Relaxed point defects in Si3Fe2Co (Cmmm)

Each is one defect in a periodic cell, named by the atoms that it adds and removes. Nearby atoms may have rearranged, and its site needn't be the most stable one. Unless it was free, the lattice is the bulk crystal's, which may come from another functional.

One interstitial H atom (Co8Fe16HSi24), relaxed in r2SCAN with the lattice free:
49
Lattice="5.8602 5.8926 0 7.8132 0.0005 5.4418 7.8132 0.0005 -5.4418" pbc="T T T"
Si 7.825 0.01 -5.429
Fe 7.811 1.955 -4.087
Fe 13.679 3.966 -4.093
Co 5.858 0.001 -4.039
Si 7.814 0.011 -2.728
Si 9.768 1.985 -2.728
Si 13.675 2.052 -2.728
Si 7.809 3.911 -2.728
Si 11.72 3.903 -2.728
Si 17.532 5.891 -2.728
Co 5.858 0.001 -1.417
Co 9.756 0.004 -1.363
Fe 3.898 1.929 -1.363
Fe 11.735 1.928 -1.375
Fe 7.811 1.955 -1.369
Fe 9.766 3.941 -1.369
Fe 13.679 3.966 -1.363
Fe 17.588 3.96 -1.373
Co 7.821 5.892 -1.363
Co 13.672 0.002 -1.193
Si 7.825 0.01 -0.027
Si 5.859 2.006 -0.029
Si 9.765 1.989 -0.008
Si 13.672 2.006 0.014
Si 17.578 1.989 -0.007
Si 3.905 3.889 0.014
Si 7.812 3.907 -0.008
Si 11.718 3.89 -0.029
Si 15.626 3.907 -0.007
Si 9.752 5.885 -0.027
Si 17.565 5.886 0.013
Co 5.858 0.001 1.179
Co 1.943 0.003 1.349
Fe 11.712 1.93 1.349
Co 15.634 5.892 1.349
Fe 3.922 1.928 1.36
Fe 7.803 1.936 1.358
Fe 17.579 3.941 1.355
Fe 9.774 3.96 1.358
Fe 13.655 3.968 1.36
H 5.858 0.001 2.714
Si 7.859 0.005 2.714
Si 9.761 1.987 2.714
Si 13.67 1.993 2.714
Si 11.715 3.844 2.714
Si 7.817 3.909 2.714
Si 17.576 5.885 2.714
Fe 7.803 1.936 4.069
Fe 13.655 3.968 4.067
